Relaxed structures from a DFT study of these cases:
- an O vacancy near the interface of amorphous SiO2 on amorphous InGaZnO4 (model 2)
- an O vacancy with added 2 H near the interface of amorphous SiO2 on amorphous InGaZnO4 (model 2)

They can include metastable forms and reference structures, such as a clean host or a free molecule. Learned potentials proposed many of the starting structures, and made any amorphous part.

A periodic cell (Ga20H2In20O149Si35Zn20, charge +2), relaxed in r2SCAN:
246
Lattice="11 0 0 0 11 0 0 0 26.7144" pbc="T T T"
In 0.069 9.202 0.121
O 3.499 9.043 0.151
Zn 9.301 1.344 0.367
In 8.72 6.345 0.392
Zn 10.848 3.78 0.712
O 6.663 6.897 0.759
O 6.789 9.568 0.845
O 7.511 1.829 0.852
Ga 2.723 10.591 1.13
O 9.875 10.638 1.065
Zn 6.218 0.541 1.172
Zn 2.623 7.545 1.194
O 9.723 7.926 1.412
O 4.459 0.081 1.746
Zn 2.422 2.614 1.65
O 3.912 6.215 1.708
O 1.515 9.303 1.819
H 4.547 3.823 1.906
O 9.919 2.587 2.02
O 1.246 4.144 2.117
O 9.03 5.247 2.114
O 1.856 0.929 2.247
In 8.372 9.378 2.344
Zn 10.761 0.705 2.542
In 7.974 3.187 2.591
O 3.959 3.435 2.571
In 5.678 6.676 2.642
Zn 10.649 6.825 2.683
O 1.504 6.951 2.912
In 2.792 5.31 3.271
O 7.484 7.581 3.425
Ga 4.7 10.276 3.422
O 6.641 1.931 3.533
O 6.688 4.974 3.58
Ga 1.76 8.677 3.632
O 9.011 10.896 3.577
O 3.647 8.783 3.678
O 6.502 10.14 3.745
In 0.022 3.55 3.762
Ga 8.415 5.839 3.882
Zn 4.875 2.346 4.091
O 0.256 1.612 4.32
Zn 2.018 0.827 4.39
O 9.101 4.007 4.421
O 4.425 6.273 4.415
O 3.981 0.606 4.504
O 9.989 6.657 4.499
Ga 7.421 0.614 4.603
O 1.005 10.031 4.642
O 1.556 4.612 5.01
Zn 6.959 8.585 5.139
Zn 10.151 0.071 5.201
Ga 5.702 5.09 5.311
O 4.409 3.694 5.386
Ga 3.754 7.723 5.503
O 1.832 7.753 5.525
O 8.729 1.321 5.76
O 5.113 8.976 5.96
O 8.39 9.526 6.05
O 6.678 6.666 6.053
Ga 2.708 3.602 6.159
In 0.228 6.326 6.196
O 6.269 0.904 6.29
O 2.393 1.768 6.281
O 6.966 4.153 6.403
In 9.089 3.245 6.474
Ga 1.139 9.442 6.484
In 4.402 10.998 6.546
O 4.039 6.636 7.029
O 0.042 10.924 6.965
O 9.523 5.279 7.094
O 2.769 9.806 7.236
Ga 7.712 5.736 7.306
Zn 7.977 0.392 7.4
Ga 0.915 1.457 7.431
Zn 6.254 2.611 7.383
O 10.985 3.043 7.418
O 10.893 8.269 7.418
Zn 5.637 7.701 7.506
Ga 9.062 8.792 7.567
O 2.855 4.1 7.896
O 8.102 2.285 8.181
O 1.091 6.048 8.184
O 8.173 7.362 8.304
Ga 3.006 5.953 8.368
O 4.452 0.592 8.587
Zn 0.158 4.413 8.821
O 8.415 10.075 8.781
Zn 3.378 2.467 8.854
O 5.416 3.017 9.043
O 5.444 8.733 9.034
O 1.71 1.393 9.083
O 7.194 5.2 9.051
Ga 0.68 7.794 9.234
In 3.56 9.687 9.186
O 2.591 7.711 9.52
O 4.196 5.737 9.805
Ga 8.715 6.144 9.789
Ga 8.626 2.681 9.886
Ga 5.668 4.614 9.933
O 0.53 9.556 10.007
O 9.997 1.475 10.133
Zn 9.843 10.536 10.056
O 9.499 4.367 10.17
O 10.314 7.062 10.193
In 7.016 8.911 10.34
In 5.246 1.303 10.489
Ga 0.727 1.945 10.512
O 3.656 2.605 10.838
O 1.038 3.798 10.755
O 7.365 2.118 11.134
Ga 3.721 7.051 11.131
O 3.511 10.578 11.061
O 7.882 7.084 11.157
O 6.094 10.592 11.328
O 8.723 9.714 11.526
Ga 2.728 3.899 11.639
In 1.58 10.092 11.728
O 5.906 4.705 11.755
Zn 10.561 4.641 11.923
O 5.32 7.85 11.851
O 0.922 1.078 12.094
O 2.982 5.66 12.213
In 9.657 7.921 12.237
O 2.717 8.241 12.252
In 7.608 0.359 12.484
Zn 6.924 3.36 12.698
O 10.79 6.285 12.813
In 6.699 6.38 12.765
In 4.389 9.608 12.783
Zn 1.474 7.021 13.152
O 0.303 9.049 13.26
O 2.559 3.395 13.401
O 6.122 1.823 13.478
O 8.095 4.731 13.497
O 10.35 3.463 13.598
O 9.014 0.761 13.822
O 8.163 7.569 13.806
O 2.448 10.457 13.781
In 0.935 2.076 13.889
In 3.461 5.038 14.244
O 5.624 10.453 14.185
O 5.273 6.187 14.379
Si 1.131 9.833 14.456
Si 9.177 4.099 14.559
Si 5.591 0.968 14.764
O 0.17 0.051 14.974
O 2.167 6.474 15.045
Si 9.527 10.997 15.12
O 4.133 1.472 15.278
Si 8.16 8.116 15.329
O 8.918 9.527 15.278
O 8.283 3.026 15.386
O 4.021 8.215 15.561
O 1.617 2.432 15.734
O 9.838 5.019 15.741
Si 5.291 7.208 15.674
O 1.416 8.883 15.719
O 6.598 8.11 15.781
O 6.604 1.137 16.03
Si 2.515 7.747 16.007
O 3.851 3.948 16.123
Si 3.136 2.376 16.154
O 9.203 0.804 16.473
Si 7.987 1.86 16.459
O 8.913 7.282 16.471
O 5.069 6.196 16.92
Si 9.348 5.85 17.05
Si 4.591 4.732 17.396
O 2.536 7.513 17.589
O 3.12 1.974 17.71
O 8.104 5.112 17.781
O 5.826 3.853 17.878
O 7.965 2.453 17.959
O 10.446 6.127 18.206
Si 7.347 3.852 18.437
O 0.685 0.827 18.453
O 3.518 4.88 18.572
Si 1.968 1.804 18.824
Si 2.501 7.967 19.136
O 1.342 3.22 19.296
O 9.78 9.84 19.317
O 2.926 9.504 19.387
Si 10.804 0.091 19.609
Si 10.792 6.591 19.722
O 1.032 7.615 19.688
O 2.821 1.107 20.024
O 3.536 7.093 19.998
O 7.373 3.904 20.053
Si 3.725 5.506 20.057
O 9.921 1.169 20.465
O 5.239 5.325 20.509
O 9.64 7.464 20.491
Si 2.504 10.6 20.512
O 0.125 5.231 20.565
O 0.91 10.491 20.645
Si 1.24 4.053 20.676
Si 9.252 9.03 20.659
O 2.665 4.761 21.016
O 7.667 9.098 21.057
Si 6.384 4.458 21.193
O 0.955 2.969 21.842
Si 9.429 0.604 21.908
O 9.806 9.977 21.927
O 5.664 3.266 22.01
O 3.144 10.381 21.959
O 7.807 0.584 22.062
O 7.17 5.462 22.174
Si 7.229 10.066 22.307
O 5.639 9.988 22.378
Si 4.323 10.663 22.997
O 10.112 1.507 23.064
Si 0.464 2.387 23.245
O 4.639 1.215 23.279
Si 5.099 2.727 23.404
Si 7.965 5.815 23.496
O 8.603 7.291 23.506
O 9.258 4.86 23.613
O 7.786 9.689 23.806
O 3.802 3.573 23.97
O 1.498 1.46 24.102
O 0.565 6.252 24.231
O 0.359 3.649 24.252
Si 8.8 8.612 24.443
O 3.909 10.034 24.419
O 6.282 2.953 24.526
Si 10.566 5.001 24.53
O 2.997 7.555 24.681
O 6.997 5.514 24.814
O 10.235 9.068 24.932
Si 1.788 6.627 25.243
Si 3.928 8.73 25.346
Si 3.418 3.933 25.499
O 5.486 8.247 25.455
Si 6.363 4.193 25.572
Si 1.431 1.502 25.725
O 2.427 5.176 25.682
O 8.073 8.052 25.844
O 10.085 5.062 26.117
O 2.661 2.618 26.247
O 4.852 4.282 26.228
O 1.735 0.034 26.309
O 0.051 2.079 26.359
O 1.173 7.332 26.561
Si 6.615 8.278 26.585
H 7.283 4.003 26.704

A periodic cell (Ga20H2In20O149Si35Zn20), relaxed in r2SCAN:
246
Lattice="11 0 0 0 11 0 0 0 26.7144" pbc="T T T"
In 8.637 6.19 0.105
In 0.087 9.066 0.052
O 3.521 9.052 0.143
Zn 9.09 1.138 0.224
O 7.068 1.561 0.201
Zn 10.695 3.583 0.647
O 6.713 7.037 0.735
O 6.861 9.641 0.942
O 9.809 10.524 1.009
Ga 2.618 10.531 1.119
Zn 2.682 7.543 1.239
O 9.771 7.74 1.228
Zn 6.131 0.416 1.455
O 9.518 2.414 1.748
Zn 2.249 2.549 1.661
O 3.961 6.171 1.683
O 4.292 0.043 1.818
H 4.426 3.616 1.828
O 1.466 9.197 1.801
O 8.958 5.267 2.026
O 1.065 4.066 2.068
O 1.677 0.848 2.187
In 8.529 9.213 2.277
Zn 10.698 6.522 2.427
Zn 10.587 0.729 2.459
O 3.837 3.348 2.556
In 5.713 6.705 2.583
In 7.961 3.354 2.756
O 1.5 6.858 2.9
O 6.571 1.807 3.178
In 2.84 5.272 3.242
O 7.491 7.633 3.445
Ga 4.536 10.222 3.479
O 8.924 10.816 3.541
O 6.706 5.023 3.606
Ga 1.614 8.595 3.638
O 3.515 8.728 3.704
Ga 8.448 5.97 3.828
O 6.344 10.145 3.77
In 0.092 3.636 3.897
Zn 4.84 2.289 4.019
O 0.138 1.63 4.221
Zn 1.89 0.801 4.316
O 9.117 4.073 4.428
O 4.434 6.278 4.409
O 10.064 6.691 4.382
O 3.848 0.62 4.49
Ga 7.344 0.592 4.483
O 0.894 10.013 4.622
O 1.65 4.626 5.032
Zn 6.875 8.638 5.135
Zn 10.071 0.101 5.16
Ga 5.703 5.126 5.311
O 4.488 3.636 5.379
Ga 3.695 7.71 5.479
O 1.772 7.775 5.541
O 8.614 1.373 5.633
O 5.012 9.007 5.974
Ga 2.778 3.578 6.149
O 6.643 6.72 6.098
O 8.287 9.58 6.103
O 6.163 0.969 6.201
In 0.208 6.341 6.158
O 2.342 1.765 6.279
O 6.965 4.195 6.419
In 4.292 0.056 6.529
In 9.036 3.255 6.464
Ga 1.066 9.467 6.476
O 10.959 10.964 6.938
O 3.983 6.647 7.031
O 9.505 5.301 7.145
Zn 7.876 0.377 7.299
Zn 6.189 2.638 7.341
Ga 7.688 5.778 7.33
O 2.669 9.871 7.271
Ga 0.877 1.466 7.438
O 10.916 3.033 7.424
O 10.844 8.295 7.444
Zn 5.562 7.737 7.505
Ga 9.022 8.823 7.587
O 2.876 4.086 7.891
O 8.059 2.249 8.149
O 1.072 6.064 8.204
Ga 2.977 5.934 8.371
O 8.15 7.398 8.361
O 4.425 0.602 8.592
Zn 0.028 4.475 8.743
O 8.364 10.117 8.793
Zn 3.35 2.468 8.877
O 1.667 1.407 9.1
O 5.418 3.021 9.051
O 7.173 5.219 9.078
O 5.4 8.727 9.069
Ga 0.66 7.795 9.237
In 3.52 9.701 9.185
O 2.574 7.725 9.552
Ga 8.596 2.678 9.845
O 4.165 5.731 9.822
Ga 8.696 6.157 9.813
Ga 5.645 4.618 9.945
O 0.512 9.559 10.031
Zn 9.836 10.549 10.021
O 9.963 1.485 10.171
O 9.473 4.366 10.176
O 10.307 7.059 10.227
In 7.025 8.931 10.31
In 5.244 1.298 10.475
Ga 0.694 1.971 10.531
O 1.025 3.803 10.817
O 3.661 2.616 10.855
O 7.356 2.13 11.129
Ga 3.701 7.072 11.131
O 3.502 10.594 11.074
O 7.873 7.103 11.187
O 6.098 10.594 11.359
O 8.737 9.726 11.528
Ga 2.723 3.908 11.652
In 1.57 10.104 11.747
O 5.892 4.715 11.779
Zn 10.554 4.65 11.927
O 5.299 7.843 11.887
O 0.907 1.089 12.115
O 2.975 5.674 12.235
In 9.657 7.932 12.246
O 2.705 8.261 12.277
In 7.661 0.387 12.45
Zn 6.921 3.366 12.692
O 10.771 6.285 12.847
In 6.689 6.395 12.781
In 4.407 9.632 12.775
Zn 1.468 7.014 13.138
O 0.294 9.059 13.299
O 2.593 3.397 13.425
O 6.195 1.807 13.511
O 8.085 4.721 13.539
O 10.349 3.453 13.629
O 8.162 7.577 13.838
O 2.438 10.479 13.813
O 9.006 0.746 13.871
In 0.962 2.084 13.908
O 5.589 10.451 14.243
In 3.487 5.047 14.251
O 5.293 6.186 14.432
Si 1.132 9.835 14.488
Si 9.179 4.091 14.587
Si 5.623 0.972 14.788
O 0.173 0.048 15.03
O 2.165 6.465 15.032
Si 9.53 10.993 15.166
O 4.172 1.536 15.263
O 8.937 9.517 15.343
Si 8.162 8.114 15.361
O 8.302 3.034 15.459
O 4.019 8.197 15.621
Si 5.303 7.212 15.723
O 1.429 8.876 15.749
O 1.649 2.457 15.756
O 9.855 5.023 15.754
O 6.599 8.131 15.817
Si 2.506 7.714 16.016
O 6.611 1.146 16.082
Si 3.173 2.405 16.166
O 3.873 3.983 16.182
O 9.204 0.798 16.523
Si 7.994 1.865 16.523
O 8.889 7.259 16.508
O 5.112 6.209 16.983
Si 9.388 5.844 17.073
Si 4.654 4.736 17.449
O 2.506 7.388 17.585
O 3.184 1.946 17.706
O 5.91 3.864 17.886
O 8.199 5.093 17.875
O 7.991 2.442 18.037
O 10.531 6.146 18.178
O 0.739 0.812 18.403
Si 7.399 3.856 18.526
O 3.658 4.83 18.691
Si 2.026 1.768 18.812
Si 2.541 7.89 19.119
O 9.804 9.806 19.241
O 1.435 3.193 19.293
O 2.927 9.449 19.265
Si 10.83 0.06 19.532
Si 10.838 6.552 19.721
O 1.105 7.542 19.749
O 2.867 1.028 19.997
O 3.623 7.08 19.987
O 7.384 3.957 20.138
Si 3.811 5.496 20.167
O 9.944 1.162 20.351
O 9.677 7.446 20.443
Si 2.522 10.511 20.432
O 0.14 5.164 20.525
Si 9.273 9.011 20.601
O 0.928 10.441 20.563
Si 1.285 4.017 20.678
O 5.282 5.357 20.758
O 7.686 9.069 20.991
O 2.678 4.772 21.059
Si 6.483 4.493 21.377
Si 9.396 0.619 21.785
O 1.006 2.892 21.806
O 9.816 10.006 21.828
O 3.17 10.168 21.844
O 7.77 0.578 21.873
O 5.787 3.25 22.139
Si 7.248 10.056 22.236
O 7.314 5.421 22.381
O 5.667 9.897 22.373
O 10.04 1.543 22.942
Si 4.299 10.543 22.914
O 4.529 1.13 23.027
Si 0.464 2.288 23.19
Si 5.148 2.546 23.418
O 9.662 5.063 23.418
O 8.761 7.455 23.39
Si 8.28 5.909 23.583
O 7.887 9.822 23.72
O 1.387 1.232 24.026
O 3.919 3.384 24.108
O 0.474 3.501 24.244
O 1.013 6.028 24.238
O 3.83 9.968 24.341
Si 8.883 8.731 24.386
Si 10.832 4.943 24.503
O 6.316 2.433 24.55
O 3.298 7.383 24.78
O 10.346 9.164 24.837
O 7.673 5.685 25.04
Si 2.119 6.421 25.352
O 5.616 8.497 25.447
Si 4.016 8.731 25.362
Si 3.486 3.562 25.65
Si 1.245 1.294 25.655
O 8.163 8.304 25.816
O 2.809 5.001 25.879
Si 6.386 2.811 26.118
O 10.315 4.992 26.061
O 10.841 1.865 26.224
O 2.434 2.397 26.224
O 1.592 10.848 26.275
H 7.24 3.952 26.457
O 1.354 7.191 26.546
O 4.842 3.251 26.563
Si 6.73 8.422 26.586

A periodic cell (Ga20H2In20O149Si35Zn20), relaxed in r2SCAN:
246
Lattice="11 0 0 0 11 0 0 0 26.7144" pbc="T T T"
Zn 9.443 0.959 0.121
In 8.623 6.145 0.117
In 0.116 8.962 0.063
O 3.507 9.063 0.135
Zn 10.627 3.552 0.645
O 6.72 7.025 0.769
O 6.909 9.653 0.93
O 9.871 10.393 1.035
Ga 2.587 10.543 1.142
O 9.795 7.638 1.243
Zn 2.717 7.555 1.254
O 9.361 2.288 1.564
Zn 2.253 2.594 1.744
O 3.993 6.208 1.674
Zn 6.153 0.311 1.753
O 1.478 9.17 1.815
O 4.249 10.979 1.882
O 8.921 5.18 2.007
O 1.599 0.864 2.15
O 0.895 4.09 2.054
In 8.569 9.132 2.305
Zn 10.768 6.353 2.373
Zn 10.543 0.719 2.515
In 5.736 6.638 2.61
In 7.971 3.295 2.774
O 3.57 3.328 2.86
O 1.534 6.811 2.901
O 6.542 1.775 3.183
In 2.901 5.244 3.226
O 7.514 7.591 3.47
O 8.902 10.799 3.526
O 6.735 4.988 3.646
Ga 4.476 10.167 3.551
Ga 1.585 8.545 3.651
O 3.486 8.661 3.737
O 6.316 10.14 3.734
Ga 8.484 5.915 3.82
Zn 4.74 2.33 3.985
In 0.16 3.648 3.98
O 0.117 1.627 4.236
Zn 1.877 0.803 4.298
O 10.12 6.597 4.343
O 9.145 4.01 4.417
O 4.454 6.229 4.442
O 3.821 0.587 4.531
Ga 7.311 0.571 4.534
O 0.876 9.991 4.617
O 1.651 4.667 5.13
Zn 6.879 8.603 5.144
Zn 10.05 0.057 5.176
Ga 5.733 5.098 5.342
Ga 3.69 7.676 5.485
O 8.615 1.347 5.645
O 4.589 3.567 5.57
O 1.76 7.76 5.557
O 5.015 8.993 5.952
O 6.637 6.711 6.133
O 8.308 9.557 6.079
O 6.177 0.922 6.215
Ga 2.81 3.587 6.183
In 0.235 6.316 6.164
O 2.331 1.784 6.287
O 7.035 4.198 6.428
In 4.286 0.048 6.547
In 9.041 3.236 6.474
Ga 1.069 9.458 6.478
O 10.967 10.957 6.943
O 9.535 5.3 7.134
O 3.968 6.651 7.053
Zn 7.869 0.39 7.333
Zn 6.14 2.665 7.286
Ga 7.722 5.782 7.341
O 2.671 9.857 7.28
Ga 0.881 1.461 7.445
O 10.899 3.014 7.459
Zn 5.554 7.732 7.511
O 10.85 8.294 7.453
Ga 9.03 8.823 7.582
O 2.839 4.088 7.937
O 8.036 2.25 8.155
O 1.072 6.074 8.229
Ga 2.972 5.934 8.396
O 8.174 7.396 8.369
O 4.42 0.608 8.599
Zn 0.049 4.472 8.751
O 8.367 10.114 8.788
Zn 3.342 2.466 8.894
O 5.414 3.035 9.03
O 1.664 1.396 9.114
O 7.19 5.22 9.086
O 5.409 8.746 9.06
Ga 0.66 7.799 9.244
In 3.52 9.703 9.196
O 2.577 7.731 9.574
Ga 8.595 2.69 9.838
O 4.182 5.747 9.829
Ga 8.708 6.16 9.825
Ga 5.653 4.622 9.941
O 0.511 9.562 10.038
Zn 9.838 10.551 10.018
O 9.953 1.488 10.181
O 9.484 4.37 10.181
O 10.316 7.063 10.248
In 7.024 8.935 10.316
In 5.271 1.316 10.458
Ga 0.684 1.971 10.536
O 1.032 3.801 10.825
O 3.682 2.619 10.866
O 7.355 2.144 11.126
Ga 3.704 7.08 11.141
O 3.502 10.595 11.081
O 7.877 7.112 11.19
O 6.104 10.608 11.356
O 8.739 9.734 11.529
Ga 2.731 3.905 11.656
O 5.897 4.723 11.778
In 1.572 10.109 11.75
Zn 10.564 4.66 11.93
O 5.306 7.857 11.885
O 0.905 1.092 12.12
O 2.977 5.675 12.234
In 9.663 7.94 12.249
O 2.712 8.264 12.297
In 7.671 0.399 12.444
Zn 6.924 3.376 12.693
In 6.694 6.403 12.779
In 4.411 9.645 12.777
O 10.773 6.29 12.861
Zn 1.47 7.018 13.142
O 0.294 9.071 13.301
O 2.601 3.401 13.431
O 6.208 1.815 13.514
O 8.091 4.731 13.538
O 10.357 3.461 13.633
O 8.166 7.587 13.839
O 2.44 10.493 13.818
O 9.013 0.762 13.87
In 0.967 2.09 13.91
In 3.493 5.055 14.247
O 5.598 10.458 14.245
O 5.298 6.198 14.428
Si 1.135 9.846 14.489
Si 9.186 4.103 14.585
Si 5.633 0.979 14.787
O 0.177 0.058 15.035
O 2.172 6.47 15.038
Si 9.534 0.008 15.165
O 4.181 1.543 15.26
O 8.932 9.535 15.34
Si 8.167 8.129 15.359
O 8.306 3.049 15.459
O 4.025 8.208 15.618
Si 5.309 7.223 15.717
O 1.432 8.884 15.748
O 1.655 2.459 15.76
O 9.861 5.037 15.753
O 6.606 8.139 15.821
Si 2.513 7.725 16.012
O 6.618 1.156 16.084
Si 3.181 2.41 16.162
O 3.878 3.99 16.179
O 9.211 0.813 16.524
Si 8 1.878 16.521
O 8.906 7.282 16.505
O 5.121 6.218 16.976
Si 9.389 5.86 17.066
Si 4.656 4.748 17.442
O 2.515 7.409 17.584
O 3.197 1.948 17.703
O 5.903 3.872 17.896
O 8.186 5.114 17.853
O 7.997 2.46 18.033
O 10.522 6.151 18.186
O 0.743 0.831 18.416
Si 7.401 3.874 18.513
O 3.653 4.863 18.678
Si 2.038 1.786 18.808
Si 2.534 7.92 19.112
O 1.455 3.222 19.267
O 2.924 9.479 19.261
O 9.819 9.82 19.258
Si 10.839 0.079 19.547
Si 10.841 6.569 19.72
O 1.092 7.58 19.733
O 2.874 1.054 20.003
O 3.604 7.111 19.994
O 7.401 3.986 20.127
Si 3.818 5.53 20.151
O 9.947 1.168 20.375
Si 2.531 10.536 20.435
O 0.17 5.187 20.526
O 9.681 7.454 20.458
Si 9.29 9.023 20.615
O 0.938 10.468 20.582
Si 1.311 4.035 20.659
O 5.306 5.419 20.711
O 7.703 9.088 21.006
O 2.706 4.782 21.053
Si 6.463 4.506 21.341
Si 9.432 0.624 21.82
O 1.027 2.889 21.764
O 3.187 10.182 21.844
O 7.807 0.588 21.941
O 9.835 10.005 21.853
O 5.698 3.255 22.026
Si 7.271 10.063 22.259
O 7.263 5.371 22.422
O 5.686 9.934 22.375
Si 4.311 10.565 22.913
O 4.528 1.152 23.044
O 10.099 1.544 22.967
Si 0.525 2.309 23.171
Si 5.091 2.609 23.346
O 9.622 4.998 23.428
O 8.717 7.383 23.445
Si 8.236 5.831 23.626
O 7.883 9.784 23.749
O 1.479 1.261 23.981
O 3.866 3.439 24.038
O 0.558 3.553 24.189
O 0.935 6.109 24.216
Si 8.871 8.675 24.412
O 3.876 10 24.353
O 6.302 2.57 24.457
Si 10.825 4.946 24.485
O 3.262 7.434 24.737
O 10.329 9.128 24.857
O 7.629 5.563 25.083
Si 2.079 6.473 25.305
Si 4.011 8.746 25.365
O 5.612 8.488 25.477
Si 1.351 1.304 25.612
Si 3.443 3.636 25.59
O 2.739 5.051 25.811
O 8.154 8.247 25.837
H 6.41 0.602 26.01
Si 6.254 2.852 26.04
O 10.31 4.973 26.041
O 10.928 1.904 26.116
O 2.49 2.418 26.193
O 1.629 10.858 26.25
O 4.821 3.454 26.469
O 1.363 7.199 26.551
Si 6.728 8.401 26.619
O 6.554 1.303 26.664
H 7.328 3.615 26.667

A periodic cell (Ga20H2In20O149Si35Zn20, charge +1, net moment 1 μB), relaxed in r2SCAN:
246
Lattice="11 0 0 0 11 0 0 0 26.7144" pbc="T T T"
In 8.639 6.185 0.098
In 0.085 9.066 0.052
Zn 9.095 1.144 0.23
O 7.073 1.578 0.219
O 3.525 9.047 0.159
Zn 10.701 3.58 0.642
O 6.718 7.025 0.747
O 6.853 9.628 0.938
O 9.804 10.526 1.015
Ga 2.615 10.523 1.123
Zn 2.685 7.537 1.235
O 9.762 7.745 1.24
Zn 6.108 0.398 1.399
Zn 2.256 2.536 1.65
O 3.965 6.166 1.686
O 4.289 0.05 1.824
O 9.529 2.422 1.768
H 4.41 3.611 1.828
O 1.459 9.194 1.81
O 8.967 5.269 2.032
O 1.072 4.059 2.075
O 1.681 0.843 2.201
In 8.518 9.22 2.271
Zn 10.706 6.536 2.417
Zn 10.595 0.715 2.462
O 3.826 3.348 2.563
In 5.719 6.695 2.582
In 7.967 3.36 2.76
O 1.506 6.851 2.901
O 6.578 1.835 3.198
In 2.842 5.267 3.24
O 7.493 7.632 3.448
Ga 4.543 10.227 3.483
O 8.924 10.813 3.544
O 6.72 5.021 3.606
Ga 1.618 8.591 3.639
O 3.518 8.733 3.707
Ga 8.459 5.974 3.824
O 6.351 10.153 3.764
In 0.086 3.614 3.877
Zn 4.842 2.291 4.027
O 0.137 1.62 4.226
Zn 1.894 0.796 4.327
O 9.134 4.07 4.427
O 4.44 6.28 4.397
O 10.078 6.683 4.376
O 3.856 0.62 4.499
Ga 7.347 0.603 4.482
O 0.898 10.006 4.624
O 1.635 4.611 5.008
Zn 6.883 8.646 5.134
Zn 10.064 0.089 5.165
Ga 5.7 5.129 5.311
O 4.468 3.654 5.362
Ga 3.699 7.713 5.474
O 1.772 7.763 5.538
O 8.621 1.381 5.633
O 5.023 9.006 5.965
Ga 2.765 3.585 6.146
O 6.643 6.719 6.083
O 8.302 9.582 6.095
O 6.172 0.972 6.197
In 0.193 6.358 6.171
O 2.33 1.776 6.261
O 6.962 4.191 6.406
In 4.31 0.046 6.533
In 9.042 3.262 6.471
Ga 1.07 9.471 6.476
O 10.965 10.969 6.933
O 3.991 6.64 7.013
O 9.498 5.313 7.092
Zn 7.89 0.384 7.304
Zn 6.202 2.638 7.345
Ga 7.69 5.782 7.315
O 2.68 9.863 7.259
Ga 0.874 1.476 7.432
O 10.927 3.053 7.419
O 10.844 8.299 7.433
Zn 5.567 7.733 7.499
Ga 9.018 8.827 7.591
O 2.865 4.097 7.885
O 8.066 2.256 8.147
O 1.067 6.061 8.185
O 8.151 7.393 8.343
Ga 2.978 5.952 8.364
O 4.428 0.605 8.585
Zn 0.098 4.446 8.797
O 8.361 10.118 8.789
Zn 3.353 2.477 8.87
O 5.411 3.028 9.038
O 1.675 1.414 9.084
O 7.182 5.212 9.056
O 5.402 8.734 9.052
Ga 0.657 7.801 9.235
In 3.521 9.703 9.184
O 2.57 7.722 9.527
O 4.176 5.745 9.804
Ga 8.698 6.151 9.804
Ga 8.6 2.674 9.851
Ga 5.652 4.625 9.933
O 0.504 9.563 10.022
Zn 9.818 10.547 10.04
O 9.975 1.484 10.144
O 9.477 4.363 10.167
O 10.303 7.059 10.208
In 7.003 8.92 10.329
In 5.246 1.309 10.474
Ga 0.703 1.96 10.525
O 3.657 2.619 10.845
O 1.026 3.807 10.779
O 7.353 2.121 11.121
Ga 3.709 7.067 11.13
O 3.491 10.593 11.065
O 7.871 7.093 11.175
O 6.082 10.599 11.343
O 8.716 9.719 11.529
Ga 2.72 3.91 11.647
In 1.563 10.1 11.742
O 5.904 4.716 11.759
Zn 10.547 4.639 11.93
O 5.308 7.854 11.87
O 0.911 1.09 12.108
O 2.986 5.67 12.226
In 9.651 7.927 12.245
O 2.707 8.255 12.257
In 7.62 0.369 12.477
Zn 6.929 3.369 12.685
O 10.78 6.285 12.821
In 6.691 6.39 12.781
In 4.391 9.631 12.78
Zn 1.472 7.015 13.143
O 0.296 9.053 13.285
O 2.57 3.401 13.412
O 6.173 1.826 13.5
O 8.092 4.724 13.521
O 10.348 3.455 13.619
O 9.006 0.748 13.85
O 8.165 7.571 13.828
O 2.44 10.466 13.801
In 0.95 2.08 13.911
O 5.613 10.466 14.208
In 3.473 5.038 14.259
O 5.282 6.184 14.412
Si 1.129 9.832 14.48
Si 9.178 4.096 14.582
Si 5.617 0.982 14.782
O 0.17 0.051 15.006
O 2.161 6.469 15.03
Si 9.525 10.995 15.151
O 4.159 1.52 15.26
O 8.931 9.519 15.319
O 8.299 3.036 15.442
Si 8.161 8.113 15.353
O 4.016 8.2 15.596
O 9.853 5.029 15.746
Si 5.297 7.209 15.706
O 1.423 8.876 15.741
O 1.646 2.458 15.75
O 6.595 8.126 15.795
Si 2.507 7.721 16.016
O 6.609 1.154 16.068
Si 3.167 2.396 16.169
O 3.872 3.973 16.176
O 9.201 0.802 16.505
Si 7.993 1.871 16.515
O 8.89 7.264 16.499
O 5.1 6.206 16.963
Si 9.386 5.849 17.07
Si 4.65 4.734 17.445
O 2.521 7.413 17.585
O 3.176 1.943 17.707
O 5.908 3.867 17.883
O 8.194 5.096 17.865
O 7.992 2.447 18.026
O 10.527 6.149 18.176
O 0.734 0.809 18.412
Si 7.399 3.859 18.521
O 3.652 4.833 18.684
Si 2.02 1.769 18.819
Si 2.545 7.898 19.127
O 1.427 3.194 19.296
O 2.935 9.455 19.294
O 9.805 9.807 19.252
Si 10.829 0.06 19.546
Si 10.838 6.554 19.719
O 1.105 7.546 19.742
O 2.865 1.039 20.006
O 3.622 7.077 19.99
O 7.387 3.956 20.134
Si 3.808 5.493 20.164
O 9.941 1.159 20.366
O 9.677 7.444 20.448
O 0.14 5.168 20.527
Si 2.524 10.524 20.451
Si 9.271 9.008 20.607
O 0.928 10.447 20.579
Si 1.282 4.02 20.679
O 5.279 5.346 20.753
O 7.685 9.064 20.999
O 2.678 4.768 21.058
Si 6.484 4.489 21.373
Si 9.395 0.613 21.799
O 1.001 2.901 21.817
O 9.813 9.999 21.841
O 7.769 0.572 21.896
O 3.168 10.213 21.873
O 5.796 3.247 22.147
Si 7.245 10.048 22.243
O 7.31 5.42 22.382
O 5.663 9.89 22.384
Si 4.31 10.552 22.938
O 10.042 1.534 22.959
O 4.578 1.129 23.102
Si 0.464 2.285 23.195
Si 5.175 2.565 23.445
O 9.653 5.035 23.429
O 8.774 7.433 23.408
Si 8.275 5.891 23.587
O 7.877 9.801 23.732
O 1.39 1.23 24.036
O 3.933 3.395 24.128
O 0.999 6.024 24.248
O 0.476 3.489 24.265
Si 8.883 8.718 24.388
O 3.831 9.964 24.361
Si 10.826 4.93 24.507
O 6.35 2.511 24.582
O 3.284 7.378 24.797
O 10.34 9.165 24.849
O 7.667 5.662 25.049
Si 2.105 6.416 25.362
Si 4.01 8.723 25.37
O 5.609 8.47 25.455
Si 1.248 1.291 25.659
Si 3.485 3.566 25.662
O 8.165 8.283 25.824
O 2.793 4.997 25.9
O 10.314 4.988 26.073
O 10.848 1.861 26.248
O 2.438 2.392 26.24
Si 6.387 2.846 26.156
O 1.588 10.844 26.287
O 4.834 3.259 26.594
H 7.221 3.978 26.587
O 1.341 7.186 26.561
Si 6.728 8.402 26.584
